Relaxed structures: Ni4N

Biaxial strain was applied to Ni4N in the (001) plane. Positive strain is tensile. The atoms and the rest of the lattice relaxed, so that the only stress is the imposed one.

Ni4N (Pm-3m), spin-polarized, relaxed in MS-B86bl (VASP):
{"group": "Pm-3m", "cell": {"a": 3.704}, "sites": [["N", "1b", 0.5, 0.5, 0.5], ["Ni", "1a", 0, 0, 0], ["Ni", "3c", 0, 0.5, 0.5]]}

Ni4N (Pm-3m), spin-polarized, relaxed in WC (SIESTA):
{"group": "Pm-3m", "cell": {"a": 3.691}, "sites": [["N", "1b", 0.5, 0.5, 0.5], ["Ni", "1a", 0, 0, 0], ["Ni", "3c", 0, 0.5, 0.5]]}

Ni4N (Pm-3m), -1.2% biaxial strain in the (001) plane, spin-polarized, relaxed in r2SCAN (our DFT code):
{"group": "P4/mmm", "cell": {"a": 3.647, "c": 3.723}, "sites": [["N", "1d", 0.5, 0.5, 0.5], ["Ni", "1a", 0, 0, 0], ["Ni", "1c", 0.5, 0.5, 0], ["Ni", "2e", 0, 0.5, 0.5]]}

Ni4N (Pm-3m), -1.2% biaxial strain in the (001) plane, spin-polarized, relaxed in PBEsol (our DFT code):
{"group": "P4/mmm", "cell": {"a": 3.629, "c": 3.706}, "sites": [["N", "1d", 0.5, 0.5, 0.5], ["Ni", "1a", 0, 0, 0], ["Ni", "1c", 0.5, 0.5, 0], ["Ni", "2e", 0, 0.5, 0.5]]}

Ni4N (Pm-3m), -1.2% biaxial strain in the (001) plane, spin-polarized, relaxed in MS-B86bl (VASP):
{"group": "P4/mmm", "cell": {"a": 3.659, "c": 3.734}, "sites": [["N", "1d", 0.5, 0.5, 0.5], ["Ni", "1a", 0, 0, 0], ["Ni", "1c", 0.5, 0.5, 0], ["Ni", "2e", 0, 0.5, 0.5]]}

Ni4N (Pm-3m), -1.2% biaxial strain in the (001) plane, spin-polarized, relaxed in WC (SIESTA):
{"group": "P4/mmm", "cell": {"a": 3.646, "c": 3.727}, "sites": [["N", "1d", 0.5, 0.5, 0.5], ["Ni", "1a", 0, 0, 0], ["Ni", "1c", 0.5, 0.5, 0], ["Ni", "2e", 0, 0.5, 0.5]]}

Ni4N (Pm-3m), +1.2% biaxial strain in the (001) plane, spin-polarized, relaxed in r2SCAN (our DFT code):
{"group": "P4/mmm", "cell": {"a": 3.735, "c": 3.66}, "sites": [["N", "1d", 0.5, 0.5, 0.5], ["Ni", "1a", 0, 0, 0], ["Ni", "1c", 0.5, 0.5, 0], ["Ni", "2e", 0, 0.5, 0.5]]}

Ni4N (Pm-3m), +1.2% biaxial strain in the (001) plane, spin-polarized, relaxed in PBEsol (our DFT code):
{"group": "P4/mmm", "cell": {"a": 3.717, "c": 3.642}, "sites": [["N", "1d", 0.5, 0.5, 0.5], ["Ni", "1a", 0, 0, 0], ["Ni", "1c", 0.5, 0.5, 0], ["Ni", "2e", 0, 0.5, 0.5]]}

Ni4N (Pm-3m), +1.2% biaxial strain in the (001) plane, spin-polarized, relaxed in MS-B86bl (VASP):
{"group": "P4/mmm", "cell": {"a": 3.748, "c": 3.677}, "sites": [["N", "1d", 0.5, 0.5, 0.5], ["Ni", "1a", 0, 0, 0], ["Ni", "1c", 0.5, 0.5, 0], ["Ni", "2e", 0, 0.5, 0.5]]}

Ni4N (Pm-3m), +1.2% biaxial strain in the (001) plane, spin-polarized, relaxed in WC (SIESTA):
{"group": "P4/mmm", "cell": {"a": 3.735, "c": 3.658}, "sites": [["N", "1d", 0.5, 0.5, 0.5], ["Ni", "1a", 0, 0, 0], ["Ni", "1c", 0.5, 0.5, 0], ["Ni", "2e", 0, 0.5, 0.5]]}

Ni4N (Pm-3m), +2.4% biaxial strain in the (001) plane, spin-polarized, relaxed in r2SCAN (our DFT code):
{"group": "P4/mmm", "cell": {"a": 3.78, "c": 3.638}, "sites": [["N", "1d", 0.5, 0.5, 0.5], ["Ni", "1a", 0, 0, 0], ["Ni", "1c", 0.5, 0.5, 0], ["Ni", "2e", 0, 0.5, 0.5]]}

Ni4N (Pm-3m), +2.4% biaxial strain in the (001) plane, spin-polarized, relaxed in PBEsol (our DFT code):
{"group": "P4/mmm", "cell": {"a": 3.761, "c": 3.613}, "sites": [["N", "1d", 0.5, 0.5, 0.5], ["Ni", "1a", 0, 0, 0], ["Ni", "1c", 0.5, 0.5, 0], ["Ni", "2e", 0, 0.5, 0.5]]}

Ni4N (Pm-3m), +2.4% biaxial strain in the (001) plane, spin-polarized, relaxed in MS-B86bl (VASP):
{"group": "P4/mmm", "cell": {"a": 3.793, "c": 3.64}, "sites": [["N", "1d", 0.5, 0.5, 0.5], ["Ni", "1a", 0, 0, 0], ["Ni", "1c", 0.5, 0.5, 0], ["Ni", "2e", 0, 0.5, 0.5]]}

Ni4N (Pm-3m), +2.4% biaxial strain in the (001) plane, spin-polarized, relaxed in WC (SIESTA):
{"group": "P4/mmm", "cell": {"a": 3.779, "c": 3.626}, "sites": [["N", "1d", 0.5, 0.5, 0.5], ["Ni", "1a", 0, 0, 0], ["Ni", "1c", 0.5, 0.5, 0], ["Ni", "2e", 0, 0.5, 0.5]]}

Ni4N (Pm-3m), +2.4% biaxial strain in the (001) plane, other dimensions held, spin-polarized, relaxed in r2SCAN (our DFT code):
{"group": "P4/mmm", "cell": {"a": 3.78, "c": 3.691}, "sites": [["N", "1d", 0.5, 0.5, 0.5], ["Ni", "1a", 0, 0, 0], ["Ni", "1c", 0.5, 0.5, 0], ["Ni", "2e", 0, 0.5, 0.5]]}

Ni4N (Pm-3m), +2.4% biaxial strain in the (001) plane, other dimensions held, spin-polarized, relaxed in PBEsol (our DFT code):
{"group": "P4/mmm", "cell": {"a": 3.761, "c": 3.673}, "sites": [["N", "1d", 0.5, 0.5, 0.5], ["Ni", "1a", 0, 0, 0], ["Ni", "1c", 0.5, 0.5, 0], ["Ni", "2e", 0, 0.5, 0.5]]}

Ni4N (Pm-3m), +2.4% biaxial strain in the (001) plane, other dimensions held, spin-polarized, relaxed in MS-B86bl (VASP):
{"group": "P4/mmm", "cell": {"a": 3.793, "c": 3.704}, "sites": [["N", "1d", 0.5, 0.5, 0.5], ["Ni", "1a", 0, 0, 0], ["Ni", "1c", 0.5, 0.5, 0], ["Ni", "2e", 0, 0.5, 0.5]]}

Ni4N (Pm-3m), +2.4% biaxial strain in the (001) plane, other dimensions held, spin-polarized, relaxed in HSE06 (our DFT code) (doubtful: the cells may be in different spin or electronic states, so their differences needn't come from the stated change):
{"group": "P4/mmm", "cell": {"a": 3.833, "c": 3.743}, "sites": [["N", "1d", 0.5, 0.5, 0.5], ["Ni", "1a", 0, 0, 0], ["Ni", "1c", 0.5, 0.5, 0], ["Ni", "2e", 0, 0.5, 0.5]]}

Ni4N (Pm-3m), +2.4% biaxial strain in the (001) plane, other dimensions held, spin-polarized, relaxed in WC (SIESTA):
{"group": "P4/mmm", "cell": {"a": 3.779, "c": 3.691}, "sites": [["N", "1d", 0.5, 0.5, 0.5], ["Ni", "1a", 0, 0, 0], ["Ni", "1c", 0.5, 0.5, 0], ["Ni", "2e", 0, 0.5, 0.5]]}
